Relaxed structures from a DFT study of NH2 adsorbed on Ir(111) precovered with 3.1 acac per nm²

They can include metastable forms and reference structures, such as a clean host or a free molecule. Learned potentials proposed many of the starting structures, and made any amorphous part.

A slab (C25H37Ir150NO10), relaxed in rev-vdW-DF2 with the first 100 atoms held:
223
Lattice="13.643 0 0 -6.8215 11.8152 0 0 0 30" pbc="T T F"
Ir 1.364 0.788 6
Ir 4.093 0.788 6
Ir 6.821 0.788 6
Ir 9.55 0.788 6
Ir 12.279 0.788 6
Ir 0 3.151 6
Ir 2.729 3.151 6
Ir 5.457 3.151 6
Ir 8.186 3.151 6
Ir 10.914 3.151 6
Ir -1.364 5.514 6
Ir 1.364 5.514 6
Ir 4.093 5.514 6
Ir 6.822 5.514 6
Ir 9.55 5.514 6
Ir -2.729 7.877 6
Ir 0 7.877 6
Ir 2.729 7.877 6
Ir 5.457 7.877 6
Ir 8.186 7.877 6
Ir -4.093 10.24 6
Ir -1.364 10.24 6
Ir 1.364 10.24 6
Ir 4.093 10.24 6
Ir 6.822 10.24 6
Ir 0 0 8.228
Ir 2.729 0 8.228
Ir 5.457 0 8.228
Ir 8.186 0 8.228
Ir 10.914 0 8.228
Ir -1.364 2.363 8.228
Ir 1.364 2.363 8.228
Ir 4.093 2.363 8.228
Ir 6.822 2.363 8.228
Ir 9.55 2.363 8.228
Ir -2.729 4.726 8.228
Ir 0 4.726 8.228
Ir 2.729 4.726 8.228
Ir 5.457 4.726 8.228
Ir 8.186 4.726 8.228
Ir -4.093 7.089 8.228
Ir -1.364 7.089 8.228
Ir 1.364 7.089 8.228
Ir 4.093 7.089 8.228
Ir 6.821 7.089 8.228
Ir -5.457 9.452 8.228
Ir -2.729 9.452 8.228
Ir 0 9.452 8.228
Ir 2.729 9.452 8.228
Ir 5.457 9.452 8.228
Ir 0 1.575 10.456
Ir 2.729 1.575 10.456
Ir 5.457 1.575 10.456
Ir 8.186 1.575 10.456
Ir 10.914 1.575 10.456
Ir -1.364 3.938 10.456
Ir 1.364 3.938 10.456
Ir 4.093 3.938 10.456
Ir 6.822 3.938 10.456
Ir 9.55 3.938 10.456
Ir -2.729 6.301 10.456
Ir 0 6.301 10.456
Ir 2.729 6.301 10.456
Ir 5.457 6.301 10.456
Ir 8.186 6.301 10.456
Ir -4.093 8.665 10.456
Ir -1.364 8.665 10.456
Ir 1.364 8.665 10.456
Ir 4.093 8.665 10.456
Ir 6.821 8.665 10.456
Ir -5.457 11.027 10.456
Ir -2.729 11.027 10.456
Ir 0 11.027 10.456
Ir 2.729 11.027 10.456
Ir 5.457 11.027 10.456
Ir 1.364 0.788 12.684
Ir 4.093 0.788 12.684
Ir 6.821 0.788 12.684
Ir 9.55 0.788 12.684
Ir 12.279 0.788 12.684
Ir 0 3.151 12.684
Ir 2.729 3.151 12.684
Ir 5.457 3.151 12.684
Ir 8.186 3.151 12.684
Ir 10.914 3.151 12.684
Ir -1.364 5.514 12.684
Ir 1.364 5.514 12.684
Ir 4.093 5.514 12.684
Ir 6.822 5.514 12.684
Ir 9.55 5.514 12.684
Ir -2.729 7.877 12.684
Ir 0 7.877 12.684
Ir 2.729 7.877 12.684
Ir 5.457 7.877 12.684
Ir 8.186 7.877 12.684
Ir -4.093 10.24 12.684
Ir -1.364 10.24 12.684
Ir 1.364 10.24 12.684
Ir 4.093 10.24 12.684
Ir 6.822 10.24 12.684
Ir 0.011 0.012 14.882
Ir 2.733 0.003 14.899
Ir 8.188 0.003 14.902
Ir 1.358 2.365 14.889
Ir 4.07 2.36 14.924
Ir 6.819 2.404 14.907
Ir 9.565 2.386 14.901
Ir 12.27 2.361 14.912
Ir -0.027 4.72 14.938
Ir 2.717 4.739 14.926
Ir 5.426 4.718 14.944
Ir 8.182 4.738 14.947
Ir 10.912 4.727 14.897
Ir -1.36 7.105 14.922
Ir 1.343 7.081 14.949
Ir 4.065 7.098 14.928
Ir 6.804 7.083 14.9
Ir 9.531 7.079 14.894
Ir 5.444 9.431 14.895
Ir 8.168 9.437 14.883
Ir -2.72 9.459 14.904
Ir 0.003 9.456 14.939
Ir 2.719 9.464 14.94
Ir -1.361 11.812 14.911
Ir 4.098 11.812 14.875
Ir 8.155 1.626 17.03
Ir -4.097 8.672 17.026
Ir -5.458 10.969 17.048
Ir 5.545 10.986 17.034
Ir 2.739 1.489 17.089
Ir 10.943 1.52 17.106
Ir 5.483 1.594 17.059
Ir -1.369 3.848 17.088
Ir 1.355 3.921 17.092
Ir 4.056 3.897 17.139
Ir -2.738 6.32 17.076
Ir -0.038 6.284 17.128
Ir 2.727 6.305 17.114
Ir 5.436 6.302 17.093
Ir 8.231 6.325 17.094
Ir -1.358 8.681 17.123
Ir 4.117 8.705 17.119
Ir -2.714 11.018 17.144
Ir 0.044 11.052 17.102
Ir 2.758 11.076 17.123
Ir 0.044 1.552 17.177
Ir 6.822 3.945 17.154
Ir 9.59 3.942 17.218
Ir 6.821 8.619 17.23
Ir 1.381 8.663 17.172
N 10.258 0.429 18.745
O 2.191 1.249 19.053
C 0.968 1.916 19.114
C 1.296 3.44 19.124
O -1.828 3.717 19.071
C 10.589 4.361 19.141
C -2.778 5.896 19.109
C 5.759 6.529 19.139
O 8.112 6.853 19.084
C 6.924 7.564 19.148
O 2.541 6.333 19.235
H 11.005 0.02 19.315
H 9.538 0.86 19.332
O 3.711 3.789 19.27
O 6.648 4.26 19.267
O -0.382 6.242 19.268
C 1.579 8.553 19.289
O -1.643 8.79 19.293
O 3.931 9.101 19.279
C -2.442 11.068 19.308
O -0.038 11.244 19.27
C -1.167 11.776 19.539
H 0.496 3.994 19.642
H -3.607 6.426 19.6
H 4.881 6.954 19.647
C 2.774 9.34 19.731
C -2.442 9.669 19.735
H -3.286 11.628 19.725
C 2.6 3.628 19.825
C 6.171 5.274 19.825
C -1.509 6.162 19.816
H 0.681 8.951 19.784
C 1.929 7.222 19.867
H -0.068 0.301 20.086
H 7.655 9.357 20.103
C 0.09 1.381 20.233
H 4.726 1.785 20.227
H 6.519 1.826 20.179
H -0.877 1.904 20.235
H 9.502 2.808 20.188
C 9.76 3.869 20.315
C 6.908 8.574 20.285
C 5.64 1.202 20.389
H 8.831 4.445 20.396
H 5.921 9.044 20.36
H -3.87 8.321 20.611
H 1.817 10.99 20.689
C -3.355 9.26 20.858
C 2.624 10.27 20.901
H -4.091 10.04 21.085
H 3.566 10.786 21.127
H 0.58 1.525 21.216
H 7.148 8.072 21.244
C 2.624 3.499 21.326
H 10.337 3.968 21.255
C 6.093 5.228 21.327
C -1.538 6.226 21.322
C 1.783 6.999 21.349
H 5.668 0.886 21.453
H 1.445 5.976 21.548
H 2.79 2.433 21.559
H 6.145 4.194 21.691
H -1.023 5.337 21.723
H 5.181 5.725 21.687
H 6.952 5.792 21.73
H -2.565 6.239 21.702
H -1.006 7.119 21.675
H 1.666 3.787 21.777
H 3.449 4.078 21.76
H 2.774 7.123 21.822
H 1.09 7.714 21.806
H -2.741 9.087 21.76
H 2.315 9.7 21.793

A slab (C25H37Ir150NO10), relaxed in rev-vdW-DF2 with the first 100 atoms held:
223
Lattice="13.643 0 0 -6.8215 11.8152 0 0 0 30" pbc="T T F"
Ir 1.364 0.788 6
Ir 4.093 0.788 6
Ir 6.821 0.788 6
Ir 9.55 0.788 6
Ir 12.279 0.788 6
Ir 0 3.151 6
Ir 2.729 3.151 6
Ir 5.457 3.151 6
Ir 8.186 3.151 6
Ir 10.914 3.151 6
Ir -1.364 5.514 6
Ir 1.364 5.514 6
Ir 4.093 5.514 6
Ir 6.822 5.514 6
Ir 9.55 5.514 6
Ir -2.729 7.877 6
Ir 0 7.877 6
Ir 2.729 7.877 6
Ir 5.457 7.877 6
Ir 8.186 7.877 6
Ir -4.093 10.24 6
Ir -1.364 10.24 6
Ir 1.364 10.24 6
Ir 4.093 10.24 6
Ir 6.822 10.24 6
Ir 0 0 8.228
Ir 2.729 0 8.228
Ir 5.457 0 8.228
Ir 8.186 0 8.228
Ir 10.914 0 8.228
Ir -1.364 2.363 8.228
Ir 1.364 2.363 8.228
Ir 4.093 2.363 8.228
Ir 6.822 2.363 8.228
Ir 9.55 2.363 8.228
Ir -2.729 4.726 8.228
Ir 0 4.726 8.228
Ir 2.729 4.726 8.228
Ir 5.457 4.726 8.228
Ir 8.186 4.726 8.228
Ir -4.093 7.089 8.228
Ir -1.364 7.089 8.228
Ir 1.364 7.089 8.228
Ir 4.093 7.089 8.228
Ir 6.821 7.089 8.228
Ir -5.457 9.452 8.228
Ir -2.729 9.452 8.228
Ir 0 9.452 8.228
Ir 2.729 9.452 8.228
Ir 5.457 9.452 8.228
Ir 0 1.575 10.456
Ir 2.729 1.575 10.456
Ir 5.457 1.575 10.456
Ir 8.186 1.575 10.456
Ir 10.914 1.575 10.456
Ir -1.364 3.938 10.456
Ir 1.364 3.938 10.456
Ir 4.093 3.938 10.456
Ir 6.822 3.938 10.456
Ir 9.55 3.938 10.456
Ir -2.729 6.301 10.456
Ir 0 6.301 10.456
Ir 2.729 6.301 10.456
Ir 5.457 6.301 10.456
Ir 8.186 6.301 10.456
Ir -4.093 8.665 10.456
Ir -1.364 8.665 10.456
Ir 1.364 8.665 10.456
Ir 4.093 8.665 10.456
Ir 6.821 8.665 10.456
Ir -5.457 11.027 10.456
Ir -2.729 11.027 10.456
Ir 0 11.027 10.456
Ir 2.729 11.027 10.456
Ir 5.457 11.027 10.456
Ir 1.364 0.788 12.684
Ir 4.093 0.788 12.684
Ir 6.821 0.788 12.684
Ir 9.55 0.788 12.684
Ir 12.279 0.788 12.684
Ir 0 3.151 12.684
Ir 2.729 3.151 12.684
Ir 5.457 3.151 12.684
Ir 8.186 3.151 12.684
Ir 10.914 3.151 12.684
Ir -1.364 5.514 12.684
Ir 1.364 5.514 12.684
Ir 4.093 5.514 12.684
Ir 6.822 5.514 12.684
Ir 9.55 5.514 12.684
Ir -2.729 7.877 12.684
Ir 0 7.877 12.684
Ir 2.729 7.877 12.684
Ir 5.457 7.877 12.684
Ir 8.186 7.877 12.684
Ir -4.093 10.24 12.684
Ir -1.364 10.24 12.684
Ir 1.364 10.24 12.684
Ir 4.093 10.24 12.684
Ir 6.822 10.24 12.684
Ir 2.732 0.014 14.893
Ir 5.47 0.008 14.906
Ir 10.901 0.006 14.942
Ir 1.375 2.374 14.895
Ir 4.09 2.369 14.927
Ir 6.821 2.351 14.909
Ir 9.543 2.355 14.901
Ir 12.274 2.362 14.865
Ir -2.717 4.744 14.896
Ir -0.015 4.724 14.926
Ir 2.721 4.72 14.901
Ir 5.443 4.719 14.888
Ir 8.184 4.747 14.886
Ir -4.093 7.093 14.928
Ir -1.37 7.089 14.896
Ir 1.336 7.086 14.93
Ir 4.086 7.108 14.896
Ir 6.828 7.106 14.907
Ir -2.744 9.445 14.899
Ir 8.178 9.442 14.904
Ir -0.003 9.467 14.92
Ir 5.437 9.458 14.935
Ir 1.366 11.813 14.944
Ir 6.801 11.797 14.882
Ir 2.706 9.448 14.953
Ir 0.033 1.53 17.012
Ir 9.507 3.977 17.023
Ir 2.75 6.307 17.044
Ir 5.442 6.274 17.045
Ir -2.751 11.015 17.041
Ir -5.45 11.052 17.046
Ir 2.74 1.541 17.125
Ir 5.471 1.579 17.144
Ir 8.216 1.595 17.105
Ir 10.939 1.609 17.126
Ir -1.371 3.891 17.1
Ir 1.374 3.91 17.134
Ir 4.124 3.948 17.116
Ir 6.831 3.973 17.052
Ir 0.01 6.223 17.1
Ir 8.203 6.286 17.123
Ir 1.324 8.632 17.135
Ir 4.096 8.631 17.121
Ir -4.091 8.666 17.103
Ir -1.385 8.682 17.089
Ir 6.82 8.662 17.147
Ir 0.004 11.038 17.117
Ir 5.49 11.047 17.131
Ir -2.686 6.31 17.211
Ir 2.752 11.014 17.18
N 11.582 2.799 18.743
O -0.48 6.068 19.081
C -1.71 6.711 19.14
C -1.424 8.244 19.12
O 3.912 8.645 19.244
O 2.469 1.583 19.309
C 5.702 1.58 19.307
O 8.106 1.776 19.259
H -1.331 2.375 19.321
H 10.851 3.222 19.322
C 1.479 3.773 19.299
O 3.871 4.154 19.307
O 7.907 6.312 19.29
C 6.967 8.533 19.311
O 0.976 8.59 19.274
O -4.293 8.888 19.262
C 2.94 10.864 19.301
O -0.291 11.128 19.288
O 5.284 11.46 19.361
C 2.692 4.575 19.548
C 6.98 2.23 19.639
H -2.245 8.768 19.625
C 8.201 9.259 19.646
C 5.674 0.161 19.684
H 4.857 2.127 19.735
H 0.593 4.274 19.706
C 7.039 7.12 19.722
C 1.613 2.394 19.762
C -0.15 8.515 19.823
H 6.101 9.027 19.757
H 2.025 11.241 19.782
C 4.106 11.682 19.763
C 3.296 9.532 19.876
H 3.29 6.571 20.076
H -2.759 5.136 20.184
H 1.521 6.252 20.212
H -4.94 11.251 20.218
H 7.703 4.118 20.348
C -2.549 6.208 20.303
C 2.526 5.834 20.352
H 5.442 5.868 20.366
H -3.505 6.744 20.355
H 0.113 1.118 20.59
H 9.874 1.512 20.617
C -5.504 10.397 20.621
H -2.442 10.515 20.605
C 6.995 3.333 20.654
C -2.122 11.555 20.748
H 3.828 0.403 20.751
H 5.996 3.759 20.792
C 6.113 6.628 20.8
H 7.106 10.697 20.828
C 10.688 0.824 20.898
C 0.774 1.933 20.926
H 11.594 1.379 21.169
H 5.513 7.435 21.233
H -1.998 6.342 21.255
C -0.18 8.625 21.328
H 0.178 2.751 21.352
H 2.656 5.565 21.421
C 3.156 9.313 21.36
H 7.341 2.911 21.617
H 6.705 6.135 21.587
H 2.939 8.261 21.577
H 0.192 9.616 21.627
H -5.015 10.079 21.56
H 1.428 1.513 21.708
H -1.195 8.494 21.719
H -1.619 11.636 21.73
H 10.34 0.265 21.782
H 0.481 7.862 21.767
H 4.119 9.565 21.841
H 2.381 9.954 21.797

A slab (C25H37Ir150NO10), relaxed in rev-vdW-DF2 with the first 100 atoms held:
223
Lattice="13.643 0 0 -6.8215 11.8152 0 0 0 30" pbc="T T F"
Ir 1.364 0.788 6
Ir 4.093 0.788 6
Ir 6.821 0.788 6
Ir 9.55 0.788 6
Ir 12.279 0.788 6
Ir 0 3.151 6
Ir 2.729 3.151 6
Ir 5.457 3.151 6
Ir 8.186 3.151 6
Ir 10.914 3.151 6
Ir -1.364 5.514 6
Ir 1.364 5.514 6
Ir 4.093 5.514 6
Ir 6.822 5.514 6
Ir 9.55 5.514 6
Ir -2.729 7.877 6
Ir 0 7.877 6
Ir 2.729 7.877 6
Ir 5.457 7.877 6
Ir 8.186 7.877 6
Ir -4.093 10.24 6
Ir -1.364 10.24 6
Ir 1.364 10.24 6
Ir 4.093 10.24 6
Ir 6.822 10.24 6
Ir 0 0 8.228
Ir 2.729 0 8.228
Ir 5.457 0 8.228
Ir 8.186 0 8.228
Ir 10.914 0 8.228
Ir -1.364 2.363 8.228
Ir 1.364 2.363 8.228
Ir 4.093 2.363 8.228
Ir 6.822 2.363 8.228
Ir 9.55 2.363 8.228
Ir -2.729 4.726 8.228
Ir 0 4.726 8.228
Ir 2.729 4.726 8.228
Ir 5.457 4.726 8.228
Ir 8.186 4.726 8.228
Ir -4.093 7.089 8.228
Ir -1.364 7.089 8.228
Ir 1.364 7.089 8.228
Ir 4.093 7.089 8.228
Ir 6.821 7.089 8.228
Ir -5.457 9.452 8.228
Ir -2.729 9.452 8.228
Ir 0 9.452 8.228
Ir 2.729 9.452 8.228
Ir 5.457 9.452 8.228
Ir 0 1.575 10.456
Ir 2.729 1.575 10.456
Ir 5.457 1.575 10.456
Ir 8.186 1.575 10.456
Ir 10.914 1.575 10.456
Ir -1.364 3.938 10.456
Ir 1.364 3.938 10.456
Ir 4.093 3.938 10.456
Ir 6.822 3.938 10.456
Ir 9.55 3.938 10.456
Ir -2.729 6.301 10.456
Ir 0 6.301 10.456
Ir 2.729 6.301 10.456
Ir 5.457 6.301 10.456
Ir 8.186 6.301 10.456
Ir -4.093 8.665 10.456
Ir -1.364 8.665 10.456
Ir 1.364 8.665 10.456
Ir 4.093 8.665 10.456
Ir 6.821 8.665 10.456
Ir -5.457 11.027 10.456
Ir -2.729 11.027 10.456
Ir 0 11.027 10.456
Ir 2.729 11.027 10.456
Ir 5.457 11.027 10.456
Ir 1.364 0.788 12.684
Ir 4.093 0.788 12.684
Ir 6.821 0.788 12.684
Ir 9.55 0.788 12.684
Ir 12.279 0.788 12.684
Ir 0 3.151 12.684
Ir 2.729 3.151 12.684
Ir 5.457 3.151 12.684
Ir 8.186 3.151 12.684
Ir 10.914 3.151 12.684
Ir -1.364 5.514 12.684
Ir 1.364 5.514 12.684
Ir 4.093 5.514 12.684
Ir 6.822 5.514 12.684
Ir 9.55 5.514 12.684
Ir -2.729 7.877 12.684
Ir 0 7.877 12.684
Ir 2.729 7.877 12.684
Ir 5.457 7.877 12.684
Ir 8.186 7.877 12.684
Ir -4.093 10.24 12.684
Ir -1.364 10.24 12.684
Ir 1.364 10.24 12.684
Ir 4.093 10.24 12.684
Ir 6.822 10.24 12.684
Ir 0.008 0.021 14.87
Ir 2.75 0.001 14.903
Ir 10.915 0 14.863
Ir 1.359 2.374 14.886
Ir 4.069 2.359 14.924
Ir 6.812 2.37 14.867
Ir 9.562 2.385 14.895
Ir 12.267 2.369 14.908
Ir -0.021 4.729 14.937
Ir 2.724 4.742 14.934
Ir 8.188 4.736 14.904
Ir 10.908 4.729 14.896
Ir -1.361 7.11 14.93
Ir 6.809 7.084 14.922
Ir 9.533 7.073 14.899
Ir 5.446 9.43 14.905
Ir 8.176 9.447 14.884
Ir -2.722 9.461 14.891
Ir -0.004 9.451 14.945
Ir 2.718 9.46 14.939
Ir -1.367 11.799 14.909
Ir 1.367 11.808 14.899
Ir 5.424 4.731 14.953
Ir 1.346 7.084 14.956
Ir 4.092 7.078 14.975
Ir 8.147 1.638 17.024
Ir 6.827 3.897 17.047
Ir -4.115 8.653 17.013
Ir -5.459 11.004 17.024
Ir 5.521 11.026 17.014
Ir 2.738 1.502 17.09
Ir 10.926 1.537 17.102
Ir 5.484 1.597 17.05
Ir -1.377 3.866 17.073
Ir 1.351 3.923 17.094
Ir -2.757 6.318 17.072
Ir -0.048 6.287 17.135
Ir 2.724 6.304 17.133
Ir 8.178 6.288 17.1
Ir -1.365 8.687 17.119
Ir 4.099 8.695 17.12
Ir 6.83 8.69 17.113
Ir 0.043 11.063 17.107
Ir 2.761 11.078 17.108
Ir 0.03 1.562 17.159
Ir 4.07 3.909 17.153
Ir 9.58 3.944 17.243
Ir 1.373 8.669 17.169
Ir -2.735 11.003 17.288
Ir 5.47 6.289 17.354
N 10.244 0.434 18.738
O 2.137 1.239 19.042
C 0.919 1.912 19.103
C 1.248 3.438 19.124
O -1.775 3.787 19.054
C -2.819 5.942 19.118
C 10.633 4.389 19.162
O 7.884 6.216 19.153
O 2.465 6.323 19.247
O 6.754 8.832 19.23
O -1.644 9.023 19.168
O 0.089 11.349 19.242
H 10.989 0.03 19.314
H 9.513 0.858 19.318
O 3.658 3.733 19.271
C 6.626 5.793 19.31
O -0.438 6.335 19.281
C 1.558 8.57 19.292
O 3.907 9.145 19.256
C -2.603 9.96 19.263
C 5.536 6.779 19.422
C -2.3 11.397 19.363
H 0.442 3.99 19.634
H -3.686 6.409 19.601
H -4.249 8.566 19.578
C 5.845 0.033 19.724
H 7.124 3.716 19.677
C 2.755 9.348 19.741
H 3.713 0.175 19.8
C 2.545 3.609 19.83
C -1.581 6.333 19.809
H 0.654 8.976 19.773
C 1.871 7.229 19.873
C 6.044 8.062 19.912
H 4.668 6.404 19.974
C -3.852 9.509 19.993
H -4.644 10.269 19.953
H -0.123 0.295 20.062
H 5.453 4.168 20.137
C 6.489 4.511 20.096
C 0.037 1.374 20.218
H -0.928 1.902 20.22
H 9.638 2.819 20.279
C 9.909 3.878 20.397
H 9.008 4.467 20.589
H 5.238 1.823 20.734
H 1.832 10.992 20.727
C 5.976 1.016 20.854
H 6.987 1.443 20.88
C 2.625 10.256 20.93
H 6.844 4.726 21.125
H -3.578 9.323 21.05
H 0.526 1.51 21.202
H 3.576 10.757 21.156
C 2.577 3.502 21.334
H 10.588 3.958 21.269
C -1.66 6.647 21.282
C 1.688 6.993 21.35
C 5.919 8.365 21.378
H 1.28 5.99 21.518
H -1.194 7.623 21.475
H 2.764 2.443 21.583
H -2.701 6.669 21.625
H 6.112 9.429 21.565
H 5.768 0.513 21.816
H 1.617 3.783 21.786
H 3.395 4.104 21.753
H 2.674 7.038 21.844
H 1.03 7.739 21.81
H 4.929 8.081 21.76
H 2.307 9.681 21.816
H -1.114 5.876 21.851
H 6.672 7.769 21.924

A slab (C25H35Ir150O10), relaxed in rev-vdW-DF2 with the first 100 atoms held:
220
Lattice="13.643 0 0 -6.8215 11.8152 0 0 0 30" pbc="T T F"
Ir 1.364 0.788 6
Ir 4.093 0.788 6
Ir 6.821 0.788 6
Ir 9.55 0.788 6
Ir 12.279 0.788 6
Ir 0 3.151 6
Ir 2.729 3.151 6
Ir 5.457 3.151 6
Ir 8.186 3.151 6
Ir 10.914 3.151 6
Ir -1.364 5.514 6
Ir 1.364 5.514 6
Ir 4.093 5.514 6
Ir 6.822 5.514 6
Ir 9.55 5.514 6
Ir -2.729 7.877 6
Ir 0 7.877 6
Ir 2.729 7.877 6
Ir 5.457 7.877 6
Ir 8.186 7.877 6
Ir -4.093 10.24 6
Ir -1.364 10.24 6
Ir 1.364 10.24 6
Ir 4.093 10.24 6
Ir 6.822 10.24 6
Ir 0 0 8.228
Ir 2.729 0 8.228
Ir 5.457 0 8.228
Ir 8.186 0 8.228
Ir 10.914 0 8.228
Ir -1.364 2.363 8.228
Ir 1.364 2.363 8.228
Ir 4.093 2.363 8.228
Ir 6.822 2.363 8.228
Ir 9.55 2.363 8.228
Ir -2.729 4.726 8.228
Ir 0 4.726 8.228
Ir 2.729 4.726 8.228
Ir 5.457 4.726 8.228
Ir 8.186 4.726 8.228
Ir -4.093 7.089 8.228
Ir -1.364 7.089 8.228
Ir 1.364 7.089 8.228
Ir 4.093 7.089 8.228
Ir 6.821 7.089 8.228
Ir -5.457 9.452 8.228
Ir -2.729 9.452 8.228
Ir 0 9.452 8.228
Ir 2.729 9.452 8.228
Ir 5.457 9.452 8.228
Ir 0 1.575 10.456
Ir 2.729 1.575 10.456
Ir 5.457 1.575 10.456
Ir 8.186 1.575 10.456
Ir 10.914 1.575 10.456
Ir -1.364 3.938 10.456
Ir 1.364 3.938 10.456
Ir 4.093 3.938 10.456
Ir 6.822 3.938 10.456
Ir 9.55 3.938 10.456
Ir -2.729 6.301 10.456
Ir 0 6.301 10.456
Ir 2.729 6.301 10.456
Ir 5.457 6.301 10.456
Ir 8.186 6.301 10.456
Ir -4.093 8.665 10.456
Ir -1.364 8.665 10.456
Ir 1.364 8.665 10.456
Ir 4.093 8.665 10.456
Ir 6.821 8.665 10.456
Ir -5.457 11.027 10.456
Ir -2.729 11.027 10.456
Ir 0 11.027 10.456
Ir 2.729 11.027 10.456
Ir 5.457 11.027 10.456
Ir 1.364 0.788 12.684
Ir 4.093 0.788 12.684
Ir 6.821 0.788 12.684
Ir 9.55 0.788 12.684
Ir 12.279 0.788 12.684
Ir 0 3.151 12.684
Ir 2.729 3.151 12.684
Ir 5.457 3.151 12.684
Ir 8.186 3.151 12.684
Ir 10.914 3.151 12.684
Ir -1.364 5.514 12.684
Ir 1.364 5.514 12.684
Ir 4.093 5.514 12.684
Ir 6.822 5.514 12.684
Ir 9.55 5.514 12.684
Ir -2.729 7.877 12.684
Ir 0 7.877 12.684
Ir 2.729 7.877 12.684
Ir 5.457 7.877 12.684
Ir 8.186 7.877 12.684
Ir -4.093 10.24 12.684
Ir -1.364 10.24 12.684
Ir 1.364 10.24 12.684
Ir 4.093 10.24 12.684
Ir 6.822 10.24 12.684
Ir 0.003 0.01 14.89
Ir 2.732 0.008 14.903
Ir 5.461 0.004 14.911
Ir 8.187 0 14.907
Ir -1.359 2.363 14.896
Ir 1.362 2.368 14.895
Ir 4.076 2.37 14.931
Ir 6.83 2.399 14.933
Ir 9.559 2.38 14.897
Ir -2.73 4.727 14.896
Ir -0.024 4.724 14.931
Ir 5.43 4.716 14.947
Ir 8.186 4.734 14.947
Ir 2.722 4.757 14.939
Ir -1.365 7.104 14.922
Ir 1.339 7.076 14.937
Ir 4.076 7.105 14.938
Ir 6.811 7.081 14.9
Ir 9.534 7.078 14.895
Ir 5.449 9.442 14.894
Ir 8.171 9.44 14.881
Ir -2.723 9.461 14.903
Ir -0.01 9.468 14.922
Ir 2.719 9.451 14.9
Ir 4.082 11.803 14.898
Ir -4.096 8.673 17.028
Ir -5.469 10.973 17.049
Ir 2.744 1.501 17.092
Ir 10.926 1.516 17.061
Ir 5.481 1.603 17.06
Ir 8.233 1.575 17.078
Ir -1.361 3.843 17.077
Ir 1.355 3.936 17.089
Ir 4.057 3.912 17.149
Ir -2.735 6.313 17.087
Ir -0.033 6.285 17.124
Ir 2.716 6.34 17.133
Ir 5.447 6.298 17.089
Ir 8.238 6.322 17.094
Ir -1.363 8.679 17.119
Ir 1.353 8.674 17.09
Ir 4.158 8.71 17.084
Ir -2.725 11.019 17.14
Ir 5.505 11.038 17.055
Ir 0.034 11.065 17.101
Ir 0.051 1.557 17.197
Ir 6.837 3.932 17.165
Ir 9.598 3.927 17.213
Ir 6.842 8.625 17.206
Ir 2.741 11.002 17.223
O -1.831 3.66 19.049
O 2.236 1.313 19.064
C 1.007 1.954 19.13
C 1.285 3.488 19.127
C 10.596 4.325 19.136
C -2.743 5.851 19.123
C 5.78 6.554 19.132
O 8.135 6.872 19.078
C 6.947 7.584 19.138
C 1.698 8.918 19.133
O 4.052 9.205 19.06
C 2.877 9.939 19.141
O -0.338 6.23 19.242
O 3.686 3.905 19.276
O 6.649 4.277 19.274
O 2.564 6.64 19.259
O -1.634 8.744 19.28
C -2.553 10.97 19.302
O -0.163 11.293 19.252
C -1.318 11.75 19.539
H 0.456 4.009 19.627
H -3.554 6.392 19.632
H 4.902 6.992 19.63
H 0.82 9.346 19.639
H -3.424 11.481 19.726
C 2.567 3.775 19.827
C 6.188 5.302 19.827
C -1.447 6.094 19.811
C 2.121 7.67 19.822
C -2.441 9.585 19.767
H 0.007 0.325 20.119
H 9.546 2.729 20.138
H 7.718 9.357 20.097
H 3.784 11.619 20.137
H 4.455 1.682 20.237
H 6.249 1.856 20.166
C 0.144 1.408 20.254
H -0.838 1.902 20.258
C 9.758 3.798 20.287
C 6.928 8.61 20.258
H 5.957 9.122 20.281
C 2.922 10.95 20.274
H 1.999 11.545 20.299
C 5.416 1.174 20.385
H 8.809 4.343 20.354
H -3.846 8.266 20.699
C -3.242 9.149 20.963
H 0.637 1.575 21.232
H 10.309 3.912 21.241
H 7.104 8.114 21.234
H 3.04 10.431 21.245
C 2.549 3.822 21.329
C 6.132 5.273 21.329
C -1.41 6.047 21.314
C 2.12 7.661 21.325
H -3.902 9.944 21.328
H 5.482 0.86 21.446
H -1.2 5.002 21.604
H 2.515 2.781 21.698
H 6.134 4.241 21.703
H 1.642 4.322 21.695
H 3.45 4.305 21.725
H 5.26 5.827 21.703
H 7.033 5.787 21.708
H 2.117 6.636 21.717
H -0.605 6.682 21.704
H 1.275 8.237 21.726
H 3.046 8.162 21.659
H -2.374 6.329 21.755
H -2.547 8.857 21.767
